Relaxed structures from a DFT study of In on B's site in Al7BN8 (Cm)

They can include metastable forms and reference structures, such as a clean host or a free molecule. Learned potentials proposed many of the starting structures, and made any amorphous part.

A periodic cell (Al105B14InN120, charge -2), relaxed in r2SCAN:
240
Lattice="9.7746 -9.1373 5.2844 -9.7746 -9.1373 -5.2844 4.8652 -9.1373 -10.5552" pbc="T T T"
Al -4.895 -18.26 -15.823
N -1.391 -15.534 -13.814
N -1.714 -20.095 -13.294
Al -4.901 -16.698 -13.16
Al -0.056 -13.754 -13.168
Al 0.049 -22.855 -13.128
In -2.365 -18.11 -12.436
N 0.846 -21.338 -12.277
N 0.556 -18.233 -12.299
N -4.224 -15.214 -12.29
N 0.889 -15.194 -12.267
Al -2.375 -15.028 -12.327
N 3 -21.325 -10.672
N 3.001 -15.216 -10.659
Al -4.895 -15.227 -10.575
N -1.759 -15.222 -10.566
Al -0.039 -12.176 -10.575
N -1.934 -12.124 -10.617
N 3.133 -24.356 -10.541
Al 0.114 -21.316 -10.534
Al 0.016 -18.265 -10.496
N 3.107 -18.267 -10.546
Al 0.13 -15.222 -10.549
N 3.116 -12.182 -10.548
N -1.82 -18.289 -10.269
N -4.281 -13.725 -9.651
Al -2.397 -13.714 -9.656
Al 2.478 -13.669 -9.651
N 0.585 -10.678 -9.654
Al 2.454 -10.696 -9.668
N 5.5 -25.89 -9.636
Al 2.493 -22.869 -9.643
N 5.528 -22.833 -9.622
N 0.641 -19.791 -9.63
Al 2.506 -19.773 -9.649
N 5.477 -19.816 -9.626
Al 2.501 -16.767 -9.644
N -4.298 -16.723 -9.637
Al -2.407 -16.685 -9.583
N 0.635 -16.745 -9.623
N 5.482 -16.727 -9.631
N 0.594 -13.669 -9.64
N 5.498 -13.718 -9.631
N 5.486 -10.639 -9.634
Al 4.967 -22.818 -7.856
Al 0.062 -19.815 -7.86
Al 4.937 -16.752 -7.853
Al 0.058 -16.729 -7.859
Al -4.814 -13.692 -7.871
Al 0.052 -13.714 -7.865
Al 4.935 -13.702 -7.858
Al -4.822 -10.656 -7.858
Al 4.842 -10.729 -7.878
Al 0.083 -10.635 -7.863
N 3.036 -22.947 -7.801
Al 4.932 -19.753 -7.847
N 7.903 -19.821 -7.783
Al 9.814 -19.813 -7.847
N 3.021 -19.657 -7.799
N 3.025 -16.875 -7.801
Al 9.829 -16.743 -7.847
N 7.912 -16.622 -7.793
N 7.905 -13.92 -7.781
N -1.86 -13.828 -7.804
N 3.017 -13.591 -7.81
N -6.738 -10.776 -7.808
N 2.952 -10.846 -7.829
N -1.84 -10.517 -7.791
N 2.975 -7.428 -7.815
N 7.838 -22.432 -7.683
N -1.863 -16.578 -7.749
N 0.654 -21.318 -6.986
Al 2.496 -21.311 -6.979
N 5.65 -21.255 -6.991
N 10.396 -21.342 -7.007
B 7.31 -21.216 -6.978
N 0.799 -18.272 -7.021
B 2.44 -18.276 -7.007
N 10.581 -18.274 -7.004
N 5.524 -18.247 -6.981
Al 7.363 -18.232 -6.963
N -4.077 -15.221 -7.012
B -2.437 -15.226 -6.983
N 0.643 -15.221 -6.993
Al 2.483 -15.229 -6.994
N 5.689 -15.23 -7.013
B 7.338 -15.239 -7.012
N 10.424 -15.231 -6.986
Al 7.372 -12.291 -6.984
B -7.312 -12.191 -7.014
N -4.227 -12.178 -7.014
Al -2.386 -12.172 -6.993
N 0.788 -12.188 -7.018
B 2.412 -12.178 -7.022
N 5.525 -12.195 -6.99
N 5.175 -9.165 -7.004
N -4.054 -9.132 -7.03
B -2.416 -9.129 -6.999
N 0.697 -9.131 -7.003
Al 2.572 -9.137 -6.978
N -6.785 -12.204 -5.475
N 2.964 -18.274 -5.416
N 12.744 -18.267 -5.383
N -1.923 -15.216 -5.379
N 7.857 -15.226 -5.388
N 2.956 -12.17 -5.417
N -1.852 -9.139 -5.421
N 2.976 -6.09 -5.403
Al 0.111 -18.276 -5.263
Al 4.867 -18.256 -5.267
Al 9.874 -18.265 -5.253
Al -0.023 -15.223 -5.279
N 3.123 -15.224 -5.275
Al 5.003 -15.221 -5.254
Al 9.753 -15.222 -5.271
Al -4.884 -12.172 -5.294
N -1.756 -12.189 -5.266
Al 0.111 -12.185 -5.265
Al 4.86 -12.18 -5.274
N -6.618 -9.112 -5.254
Al -4.726 -9.132 -5.268
Al 0.036 -9.134 -5.288
Al 0.124 -6.074 -5.255
N 3.124 -21.308 -5.248
Al 5.001 -21.297 -5.244
N 8.001 -18.247 -5.238
N 8.004 -12.185 -5.244
N 3.032 -9.139 -5.185
Al 4.892 -9.145 -5.201
N 0.603 -19.814 -4.355
Al 2.485 -19.819 -4.363
Al -2.401 -16.782 -4.364
N 5.494 -16.761 -4.35
N 0.595 -16.727 -4.376
Al 2.479 -16.722 -4.397
N 10.367 -16.719 -4.358
Al 12.244 -16.701 -4.371
N -4.292 -13.673 -4.357
Al -2.408 -13.66 -4.362
N 0.601 -13.727 -4.374
Al 2.481 -13.724 -4.4
N 5.49 -13.676 -4.353
Al -7.26 -10.672 -4.434
N -4.212 -10.686 -4.405
Al -2.351 -10.677 -4.388
N -4.164 -7.62 -4.418
Al -2.332 -7.589 -4.388
Al -7.234 -7.513 -4.429
N 0.625 -4.535 -4.355
Al 2.499 -4.535 -4.375
N 5.483 -19.748 -4.346
Al 7.369 -19.732 -4.334
Al 7.373 -16.763 -4.344
Al 7.369 -13.679 -4.349
N 10.38 -13.729 -4.349
N 5.466 -10.691 -4.336
Al 7.356 -10.727 -4.275
N 0.581 -10.648 -4.343
Al 2.454 -10.645 -4.332
N 0.593 -7.621 -4.346
Al 2.463 -7.626 -4.344
Al -4.794 -7.466 -2.682
Al 0.063 -16.763 -2.593
Al 9.857 -16.758 -2.566
Al 4.947 -16.725 -2.568
N 3.031 -16.649 -2.592
N 3.028 -13.792 -2.594
Al 0.065 -13.684 -2.596
Al 4.944 -13.723 -2.566
Al 9.83 -13.689 -2.57
Al -4.746 -10.704 -2.63
Al 0.056 -10.669 -2.562
Al 4.938 -10.655 -2.556
Al 0.067 -7.599 -2.567
Al 4.948 -7.62 -2.571
Al 0.08 -4.577 -2.582
N -1.853 -16.878 -2.524
N 7.932 -16.865 -2.507
N -1.845 -13.572 -2.529
N 7.917 -13.583 -2.508
N -1.861 -10.769 -2.517
N 7.916 -10.827 -2.455
N 3.024 -10.541 -2.493
N 3.035 -7.735 -2.507
N -1.833 -7.489 -2.518
N -1.819 -4.686 -2.522
N 3.045 -4.453 -2.539
N 0.782 -15.221 -1.793
B 2.443 -15.204 -1.796
N 0.66 -18.266 -1.711
Al 2.506 -18.252 -1.707
Al -2.373 -15.222 -1.707
N 5.527 -15.224 -1.686
Al 7.364 -15.223 -1.679
N 10.581 -15.211 -1.726
B 12.205 -15.221 -1.731
B -2.416 -12.194 -1.706
N 0.655 -12.184 -1.713
Al 2.499 -12.207 -1.679
N 5.699 -12.182 -1.722
B 7.339 -12.178 -1.686
Al -2.429 -9.111 -1.715
N 0.822 -9.135 -1.732
B 2.451 -9.146 -1.702
N 5.539 -9.133 -1.711
Al 7.381 -9.136 -1.699
B -2.411 -6.062 -1.702
N 0.67 -6.086 -1.71
Al 2.507 -6.087 -1.701
Al -2.407 -3.059 -1.717
N 0.825 -3.044 -1.745
N 2.932 -15.207 -0.368
N 7.868 -12.185 -0.092
N 2.979 -9.145 -0.113
Al 0.162 -15.212 -0.002
N 8.04 -15.211 0.029
Al 0.038 -12.203 0.02
Al 5.003 -12.189 0.034
Al 9.763 -12.182 0.015
Al 0.126 -9.137 0.02
Al 4.877 -9.14 0.008
N 8.009 -9.136 0.032
Al 0.018 -6.081 0.009
N 3.134 -6.094 0.028
Al 5.009 -6.087 0.027
Al 0.129 -3.043 0.011
Al 4.807 -15.244 0.076
N 3.129 -12.217 0.054
N 5.508 -13.712 0.918
Al 7.367 -13.742 0.931
Al 2.5 -10.711 0.935
N 5.495 -10.63 0.927
Al 7.374 -10.631 0.925
Al 2.499 -7.589 0.919
N 5.492 -7.637 0.925
Al 2.513 -4.592 0.915
Al 2.589 -13.795 0.992
Al 9.844 -10.643 2.712
N 7.925 -10.533 2.768
B 7.343 -9.137 3.568

A periodic cell (Al42B5InN48, charge -1, atomic moments summing to 0.4 μB), relaxed in r2SCAN:
96
Lattice="9.7657 0 0.0055 4.8829 -9.1373 0.0027 -0.0177 0 -10.5579" pbc="T T T"
Al 4.874 -9.133 -10.551
N 7.979 -9.131 -10.501
Al 4.994 -6.082 -10.548
N 8.001 -3.052 -10.532
Al 9.87 -3.047 -10.539
Al 4.981 -0.008 -10.543
Al 7.365 -7.562 -9.715
N 10.393 -7.592 -9.695
Al 12.251 -7.589 -9.714
Al 2.482 -4.618 -9.679
Al 2.478 -1.56 -9.704
N 5.505 -1.554 -9.678
Al 7.36 -1.558 -9.667
N 5.48 -7.624 -9.625
N 10.364 -4.591 -9.634
N 5.483 -4.546 -9.624
Al 7.364 -4.528 -9.637
N 10.358 -1.504 -9.619
N 8.051 -7.369 -8
N 3.166 -1.758 -7.988
Al 4.824 -7.561 -7.874
Al 9.914 -7.549 -7.911
N 12.7 -7.491 -7.852
Al 4.929 -4.594 -7.852
Al 9.816 -4.546 -7.859
Al 5.026 -1.583 -7.895
Al 9.71 -1.566 -7.868
N 3.02 -4.761 -7.837
N 7.905 -4.367 -7.789
N 7.819 -1.658 -7.802
N 5.289 -9.132 -7.013
In 7.409 -9.131 -7.006
N 10.334 -9.131 -6.989
Al 12.234 -9.123 -6.962
N 5.525 -6.104 -6.985
N 10.577 -6.054 -7.013
B 12.2 -6.086 -7.039
Al 7.368 -5.984 -6.983
Al 2.493 -3.164 -6.991
N 5.704 -3.079 -6.992
B 7.317 -3.045 -7.001
N 10.414 -3.031 -6.999
N 12.733 -6.096 -5.516
N 7.876 -3.038 -5.392
N 8.004 -6.1 -5.251
Al 9.895 -6.083 -5.252
Al 9.773 -3.041 -5.268
Al 9.847 -9.131 -5.17
N 12.79 -9.114 -5.199
Al 4.847 -6.101 -5.245
N 3.11 -3.061 -5.247
Al 4.993 -3.055 -5.247
Al 0 0 -5.211
N 3.11 -0.003 -4.981
N 5.494 -7.613 -4.354
N 5.508 -4.593 -4.367
Al 7.382 -4.588 -4.362
N 10.393 -4.537 -4.36
N 10.411 -7.592 -4.326
Al 12.289 -7.554 -4.297
Al 7.375 -7.55 -4.253
Al 2.527 -4.611 -4.336
Al 2.49 -1.6 -4.258
N 5.514 -1.542 -4.327
Al 7.372 -1.509 -4.331
N 10.365 -1.537 -4.343
Al 4.901 -7.588 -2.579
Al 9.861 -7.594 -2.558
Al 4.909 -4.6 -2.6
Al 9.861 -4.568 -2.582
Al 4.947 -1.564 -2.558
Al 9.827 -1.5 -2.556
N 7.94 -4.689 -2.533
N 3.008 -4.327 -2.482
N 3.032 -1.653 -2.451
N 7.921 -1.436 -2.5
N 12.772 -7.876 -2.442
N 7.939 -7.443 -2.45
Al 12.318 -6.09 -1.807
N 5.542 -9.112 -1.714
Al 7.382 -9.117 -1.693
N 5.729 -6.087 -1.724
B 7.364 -6.071 -1.708
N 10.459 -6.075 -1.722
N 5.54 -3.086 -1.718
Al 7.379 -3.075 -1.703
B 2.468 -3.034 -1.701
N 10.57 -3.026 -1.724
N 5.681 -0.026 -1.732
B 7.34 -0.04 -1.709
N 7.881 -6.041 -0.156
N 2.979 -3.07 -0.142
N 7.882 -0.029 -0.106
Al 9.783 -6.08 -0.019
N 12.911 -6.092 -0.029
Al 4.877 -3.061 -0.008

A periodic cell (Al42B5InN48), relaxed in HSE06:
96
Lattice="9.7657 0 0.0055 4.8829 -9.1373 0.0027 -0.0177 0 -10.5579" pbc="T T T"
Al 0.004 0 -10.551
Al 5.007 -6.082 -10.54
N 12.903 -6.091 -10.538
Al 9.89 -3.056 -10.538
N 8.021 -3.047 -10.541
N 3.116 0 -10.513
Al 5.003 0 -10.545
Al 7.374 -7.568 -9.723
N 10.403 -7.589 -9.684
Al 12.258 -7.586 -9.679
Al 2.492 -1.571 -9.726
Al 7.376 -1.552 -9.682
N 5.52 -1.549 -9.687
N 5.487 -7.629 -9.627
Al 2.487 -4.62 -9.642
N 10.369 -4.597 -9.622
N 5.487 -4.54 -9.625
Al 7.37 -4.518 -9.638
N 10.371 -1.508 -9.625
N 8.059 -7.376 -8.003
N 3.177 -1.763 -8.007
Al 4.835 -7.568 -7.874
Al 9.923 -7.55 -7.9
Al 4.939 -4.59 -7.851
Al 5.041 -1.589 -7.904
Al 9.719 -1.57 -7.873
N 12.707 -7.478 -7.808
N 3.027 -4.777 -7.791
Al 9.822 -4.548 -7.849
N 7.909 -4.36 -7.787
N 7.826 -1.658 -7.811
N 5.537 -6.106 -6.999
N 10.599 -6.057 -6.99
B 12.205 -6.091 -7.004
Al 7.379 -5.984 -6.995
Al 2.497 -3.155 -6.998
N 5.717 -3.081 -6.993
B 7.322 -3.047 -7.005
N 10.42 -3.031 -6.997
N 0.424 0 -7.017
In 2.532 -0.001 -7.025
N 5.45 -0.001 -6.99
Al 7.349 0 -6.969
N 12.754 -6.097 -5.396
N 7.872 -3.042 -5.398
Al 4.882 -6.101 -5.277
N 8.002 -6.1 -5.257
Al 5.004 -3.054 -5.25
N 3.119 -3.038 -5.26
Al 9.766 -3.038 -5.275
Al 9.887 -6.084 -5.248
Al 0.012 0 -5.213
Al 4.951 -0.001 -5.177
N 7.917 -0.001 -5.215
N 3.097 0 -4.993
N 5.5 -4.604 -4.362
Al 7.382 -4.592 -4.369
Al 2.499 -4.546 -4.372
N 10.383 -4.534 -4.359
N 5.484 -7.599 -4.346
N 10.399 -7.598 -4.324
Al 12.257 -7.622 -4.333
Al 7.374 -7.545 -4.26
Al 2.491 -1.593 -4.263
N 5.517 -1.54 -4.327
Al 7.375 -1.517 -4.336
N 10.367 -1.539 -4.344
Al 4.96 -7.625 -2.561
Al 9.846 -7.588 -2.557
Al 4.965 -4.563 -2.585
Al 9.848 -4.575 -2.583
Al 4.964 -1.55 -2.56
Al 9.843 -1.513 -2.558
N 12.813 -7.747 -2.497
N 7.927 -7.44 -2.452
N 7.931 -4.684 -2.534
N 3.049 -4.453 -2.537
N 3.044 -1.697 -2.455
N 7.931 -1.39 -2.499
N 5.714 -6.086 -1.735
B 7.357 -6.067 -1.71
N 10.441 -6.075 -1.709
Al 12.277 -6.087 -1.701
B 2.475 -3.069 -1.713
N 5.558 -3.062 -1.712
N 10.597 -3.052 -1.732
Al 7.395 -3.05 -1.703
N 0.681 0 -1.71
Al 2.519 0 -1.697
N 5.713 0 -1.743
B 7.353 0 -1.719
N 7.868 -6.039 -0.168
N 2.986 -3.1 -0.171
N 7.891 0 -0.134
Al 9.769 -6.082 -0.002
Al 4.887 -3.057 -0.005

A periodic cell (Al42B5InN48, charge -1, net moment 1 μB), relaxed in HSE06:
96
Lattice="9.7657 0 0.0055 4.8829 -9.1373 0.0027 -0.0177 0 -10.5579" pbc="T T T"
Al -0.008 -0.003 -10.553
Al 9.869 -9.129 -10.541
Al 4.99 -6.09 -10.541
N 12.886 -6.085 -10.53
Al 9.881 -3.055 -10.549
N 3.099 -0.006 -10.503
Al 7.362 -7.577 -9.704
N 10.387 -7.582 -9.675
Al 12.244 -7.578 -9.664
Al 7.365 -4.518 -9.676
Al 2.485 -1.577 -9.721
N 5.51 -1.546 -9.699
Al 7.369 -1.55 -9.717
N 5.475 -7.634 -9.619
Al 2.481 -4.611 -9.639
N 10.365 -4.591 -9.622
N 5.479 -4.545 -9.636
N 10.365 -1.513 -9.624
N 8.047 -7.384 -7.983
N 3.167 -1.764 -8.001
Al 4.826 -7.57 -7.868
Al 9.911 -7.552 -7.891
Al 4.934 -4.591 -7.861
N 7.817 -1.651 -7.852
Al 5.034 -1.589 -7.914
Al 9.707 -1.576 -7.873
N 12.698 -7.475 -7.795
N 3.021 -4.777 -7.789
Al 9.812 -4.544 -7.849
N 7.901 -4.37 -7.831
N 5.532 -6.105 -7.001
N 10.591 -6.058 -6.988
B 12.2 -6.094 -6.997
Al 7.376 -5.971 -6.989
Al 2.486 -3.157 -6.988
N 5.7 -3.083 -7.016
B 7.319 -3.05 -7.041
N 10.411 -3.031 -6.987
N 0.411 -0.003 -7.016
In 2.521 -0.007 -7.011
N 5.447 -0.006 -6.991
Al 7.347 -0.015 -6.964
N 7.848 -3.041 -5.522
N 12.755 -6.099 -5.393
Al 4.887 -6.096 -5.272
Al 5.015 -3.055 -5.255
N 3.123 -3.037 -5.256
N 7.994 -6.079 -5.247
Al 9.878 -6.082 -5.244
Al 9.73 -3.037 -5.25
Al -0.001 -0.001 -5.21
Al 4.96 -0.006 -5.171
N 7.906 -0.022 -5.203
N 7.985 -9.134 -4.986
N 5.506 -4.601 -4.364
Al 2.498 -4.547 -4.366
N 10.387 -4.542 -4.362
N 10.374 -1.527 -4.352
N 5.48 -7.6 -4.346
N 10.394 -7.596 -4.323
Al 12.253 -7.63 -4.327
Al 7.373 -7.536 -4.252
Al 7.408 -4.531 -4.335
Al 2.491 -1.59 -4.256
Al 7.404 -1.58 -4.299
N 5.526 -1.545 -4.328
Al 4.945 -7.637 -2.557
Al 9.831 -7.576 -2.554
Al 4.98 -4.569 -2.584
Al 9.794 -4.546 -2.594
Al 4.979 -1.544 -2.56
Al 9.789 -1.541 -2.573
N 12.801 -7.706 -2.493
N 7.888 -4.815 -2.477
N 3.057 -4.445 -2.534
N 3.053 -1.7 -2.451
N 7.916 -7.479 -2.444
N 7.891 -1.258 -2.44
Al 7.431 -3.048 -1.806
N 10.571 -9.112 -1.73
B 12.226 -9.098 -1.705
N 5.691 -6.11 -1.725
B 7.351 -6.104 -1.699
N 10.426 -6.055 -1.713
Al 12.263 -6.063 -1.7
B 2.48 -3.068 -1.714
N 5.574 -3.061 -1.724
N 10.614 -3.051 -1.726
N 0.665 -0.019 -1.713
Al 2.504 -0.02 -1.694
N 2.995 -3.098 -0.167
N 12.764 -9.108 -0.107
N 7.859 -6.067 -0.146
Al 9.758 -6.076 -0.005
Al 4.897 -3.058 -0.022
N 8.031 -3.046 -0.032

A periodic cell (Al42B5InN48, charge -2), relaxed in HSE06:
96
Lattice="9.7657 0 0.0055 4.8829 -9.1373 0.0027 -0.0177 0 -10.5579" pbc="T T T"
Al 5.042 -6.1 -10.54
N 12.928 -6.108 -10.515
Al 4.886 -3.095 -10.535
N 8.017 -3.115 -10.5
Al 9.89 -3.086 -10.511
Al 0.021 -0.022 -10.528
N 3.131 0.001 -10.508
Al 5.018 -0.028 -10.528
Al 9.663 -6.126 -10.445
N 10.467 -7.65 -9.684
Al 12.295 -7.613 -9.652
Al 7.412 -7.542 -9.661
Al 2.499 -1.571 -9.688
N 5.515 -1.579 -9.668
N 5.502 -7.644 -9.615
Al 7.443 -4.664 -9.552
Al 2.493 -4.637 -9.612
N 5.52 -4.576 -9.603
N 10.396 -4.604 -9.613
Al 7.373 -1.601 -9.65
N 10.368 -1.532 -9.607
N 8.415 -6.429 -8.514
N 3.16 -1.836 -7.989
Al 9.87 -7.496 -7.929
Al 9.71 -4.662 -7.867
Al 4.996 -1.565 -7.881
Al 4.88 -7.611 -7.847
N 12.751 -7.474 -7.785
N 3.053 -4.803 -7.763
Al 4.961 -4.585 -7.832
N 7.799 -1.623 -7.789
Al 9.702 -1.623 -7.844
N 7.833 -4.198 -7.678
In 7.409 -9.015 -7.138
N 10.335 -9.104 -6.987
N 5.561 -6.119 -6.992
N 10.655 -6.082 -6.958
B 12.226 -6.109 -6.997
Al 7.406 -5.936 -7.042
Al 2.463 -3.192 -6.985
N 10.384 -3.11 -6.991
N 5.675 -3.04 -6.959
B 7.286 -2.979 -6.98
N 0.338 -0.069 -6.981
Al 12.243 -9.114 -6.948
Al 4.894 -6.12 -5.27
N 8.011 -6.109 -5.285
N 12.775 -6.117 -5.349
Al 9.748 -3.067 -5.264
N 7.856 -3.01 -5.338
Al 9.899 -6.104 -5.245
N 3.093 -3.071 -5.234
Al 4.974 -3.055 -5.235
Al 4.917 -0.007 -5.188
N 7.893 -0.009 -5.173
Al 9.762 -0.037 -5.193
N 3.076 -0.048 -5.001
N 5.494 -4.61 -4.362
Al 7.379 -4.59 -4.39
N 5.479 -7.627 -4.346
Al 7.373 -7.585 -4.315
N 10.387 -7.614 -4.3
Al 12.245 -7.633 -4.303
Al 2.489 -4.574 -4.347
N 10.376 -4.562 -4.33
Al 2.475 -1.61 -4.261
N 10.351 -1.57 -4.317
N 5.492 -1.543 -4.306
Al 7.352 -1.519 -4.292
Al 4.948 -7.649 -2.562
N 7.919 -4.694 -2.572
Al 4.948 -4.583 -2.584
N 12.802 -7.771 -2.468
Al 9.831 -7.599 -2.531
N 7.911 -7.473 -2.51
Al 9.834 -4.611 -2.549
N 3.034 -4.477 -2.514
Al 4.949 -1.569 -2.54
Al 9.837 -1.542 -2.534
N 7.923 -1.414 -2.458
N 3.032 -1.719 -2.439
N 5.678 -6.108 -1.768
B 7.343 -6.099 -1.764
Al 12.256 -6.11 -1.656
B 2.475 -3.086 -1.686
N 5.553 -3.088 -1.7
Al 7.394 -3.099 -1.669
N 10.591 -3.075 -1.709
N 0.678 -0.019 -1.699
Al 2.519 -0.001 -1.69
N 5.711 -0.026 -1.728
B 7.357 -0.032 -1.689
N 10.417 -6.102 -1.646
N 7.806 -6.078 -0.323
N 2.997 -3.111 -0.155
N 7.911 -0.041 -0.112

A periodic cell (Al42B5InN48, charge +2), relaxed in HSE06:
96
Lattice="9.7657 0 0.0055 4.8829 -9.1373 0.0027 -0.0177 0 -10.5579" pbc="T T T"
N 7.993 -9.101 -10.536
Al 9.889 -9.133 -10.53
Al 14.618 -9.119 -10.538
Al 4.998 -6.064 -10.545
N 12.9 -6.079 -10.526
Al 4.874 -3.061 -10.545
Al 9.856 -3.064 -10.539
N 7.996 -3.016 -10.536
Al 2.398 -1.524 -9.987
Al 7.369 -7.501 -9.795
N 10.392 -7.571 -9.71
Al 12.236 -7.571 -9.69
Al 7.319 -1.545 -9.656
N 5.491 -7.618 -9.633
Al 2.475 -4.616 -9.622
N 10.36 -4.589 -9.628
N 5.496 -4.54 -9.618
Al 7.373 -4.495 -9.638
N 5.416 -1.549 -9.603
N 10.382 -1.503 -9.615
N 8.105 -7.225 -8.097
Al 4.772 -7.483 -7.912
Al 9.969 -7.508 -7.92
Al 9.696 -1.579 -7.869
N 12.695 -7.392 -7.829
N 3.044 -4.689 -7.789
Al 4.952 -4.555 -7.846
Al 9.838 -4.518 -7.849
N 7.931 -4.31 -7.794
N 7.82 -1.647 -7.812
Al 5.143 -1.514 -7.765
In 7.181 -8.825 -7.242
N 3.336 -1.491 -7.133
N 5.163 -9.092 -7.042
Al 12.331 -9.081 -6.979
N 10.484 -9.04 -7.027
N 5.541 -6.089 -6.997
B 12.189 -6.075 -6.999
N 10.608 -6.016 -6.99
Al 7.378 -5.9 -7.021
N 5.745 -3.082 -6.961
B 7.337 -3.035 -7.004
N 10.445 -3.001 -6.987
Al 2.501 -3.166 -6.837
N 3.25 -0.62 -5.657
N 12.734 -6.16 -5.378
N 7.894 -3.04 -5.401
Al 4.859 -6.112 -5.282
N 8.003 -6.094 -5.288
Al 9.889 -6.113 -5.262
Al 9.774 -3.058 -5.265
Al 5.032 -0.087 -5.297
Al 5.002 -3.103 -5.224
N 7.925 -0.021 -5.199
Al 9.768 -0.03 -5.201
N 3.137 -3.24 -5.139
N 10.318 -7.676 -4.356
N 5.513 -7.636 -4.355
Al 7.391 -4.554 -4.379
Al 12.21 -7.671 -4.331
N 5.523 -4.651 -4.342
Al 12.23 -4.666 -4.295
N 10.356 -4.574 -4.346
Al 2.496 -1.746 -4.315
N 5.533 -1.575 -4.325
N 10.393 -1.551 -4.346
Al 7.383 -1.535 -4.329
Al 7.296 -7.316 -4.174
Al 4.933 -7.638 -2.551
Al 9.86 -7.623 -2.563
Al 4.955 -4.561 -2.576
Al 9.829 -4.59 -2.575
Al 4.969 -1.555 -2.567
Al 9.846 -1.52 -2.559
N 12.793 -7.754 -2.5
N 7.95 -7.488 -2.487
N 7.911 -4.687 -2.537
N 3.033 -4.464 -2.484
N 3.044 -1.672 -2.497
N 7.937 -1.392 -2.495
Al 7.388 -9.13 -1.747
N 5.713 -6.09 -1.743
N 10.433 -6.095 -1.73
Al 12.265 -6.103 -1.677
B 7.332 -5.989 -1.702
B 2.454 -3.114 -1.74
N 5.547 -3.06 -1.697
N 10.599 -3.06 -1.727
Al 7.382 -3.037 -1.702
N 0.671 -0.006 -1.698
N 5.715 -0.022 -1.73
B 7.343 -0.02 -1.716
N 7.867 -5.996 -0.216
N 2.994 -3.098 -0.145
N 7.864 -0.006 -0.113
Al 9.77 -6.069 -0.023

A periodic cell (Al42B5InN48, charge -4), relaxed in HSE06:
96
Lattice="9.7657 0 0.0055 4.8829 -9.1373 0.0027 -0.0177 0 -10.5579" pbc="T T T"
N 3.071 0 -10.472
Al 4.956 -0.001 -10.541
Al 7.35 -7.576 -9.672
N 10.37 -7.584 -9.688
Al 12.234 -7.572 -9.717
Al 2.477 -4.603 -9.708
Al 7.359 -4.534 -9.705
Al 2.467 -1.563 -9.676
N 5.488 -1.555 -9.691
Al 7.352 -1.565 -9.723
N 5.465 -7.63 -9.612
N 5.476 -4.557 -9.649
N 10.359 -4.58 -9.647
N 10.348 -1.508 -9.611
N 8.034 -7.391 -7.952
N 3.151 -1.746 -7.955
Al 4.813 -7.555 -7.86
Al 9.902 -7.555 -7.901
N 12.691 -7.494 -7.869
N 3.015 -4.754 -7.876
Al 4.926 -4.602 -7.871
Al 9.808 -4.536 -7.87
N 7.897 -4.384 -7.875
Al 5.02 -1.584 -7.904
N 7.81 -1.642 -7.873
Al 9.696 -1.582 -7.86
B 12.207 -6.095 -7.083
B 7.326 -3.043 -7.087
N 5.527 -6.099 -6.978
N 10.568 -6.054 -7.042
Al 7.372 -5.951 -6.953
Al 2.491 -3.186 -6.958
N 5.688 -3.085 -7.045
N 10.412 -3.038 -6.98
N 0.39 -0.001 -7.01
In 2.508 0 -6.954
N 5.458 -0.001 -6.99
Al 7.36 -0.001 -6.943
N 12.728 -6.111 -5.639
N 7.849 -3.026 -5.645
Al 9.92 -6.076 -5.255
Al 5.04 -3.061 -5.257
Al 4.824 -6.087 -5.203
N 8.025 -6.046 -5.225
N 3.144 -3.091 -5.23
Al 9.71 -3.051 -5.207
Al 5.014 0 -5.151
N 7.897 -0.001 -5.16
Al 9.75 -0.001 -5.187
N 3.144 0 -4.96
N 5.519 -7.622 -4.361
N 5.558 -4.579 -4.373
N 10.441 -4.557 -4.371
N 10.401 -1.519 -4.358
N 10.426 -7.585 -4.32
Al 2.586 -4.705 -4.278
Al 7.467 -4.429 -4.273
N 5.544 -1.552 -4.322
Al 7.399 -7.517 -4.237
Al 12.328 -7.488 -4.249
Al 7.446 -1.654 -4.25
Al 2.515 -1.621 -4.241
Al 4.858 -7.589 -2.586
Al 4.906 -4.624 -2.619
Al 9.791 -4.518 -2.615
Al 4.985 -1.564 -2.552
Al 9.744 -1.544 -2.581
Al 9.87 -7.577 -2.548
N 12.74 -7.875 -2.369
N 7.943 -7.504 -2.428
N 7.899 -4.909 -2.416
N 3.015 -4.229 -2.419
N 3.056 -1.634 -2.432
N 7.863 -1.26 -2.369
Al 12.333 -6.046 -1.896
Al 7.449 -3.091 -1.902
N 5.523 -9.135 -1.722
N 5.718 -6.135 -1.706
B 7.366 -6.142 -1.68
N 10.457 -6.038 -1.736
N 5.573 -3.101 -1.74
B 2.48 -2.995 -1.684
N 10.597 -3.004 -1.706
Al 2.479 0.001 -1.684
N 5.65 -0.003 -1.706
B 7.345 0 -1.665
N 7.877 -6.096 -0.113
N 2.994 -3.042 -0.117
N 12.756 -9.136 -0.05
Al 4.988 -6.098 -0.002
Al 9.778 -6.071 -0.042
N 12.89 -6.081 -0.045
Al 4.896 -3.067 -0.045
N 8.006 -3.057 -0.049
Al 9.869 -3.04 -0.001
Al 9.759 0.001 0.001
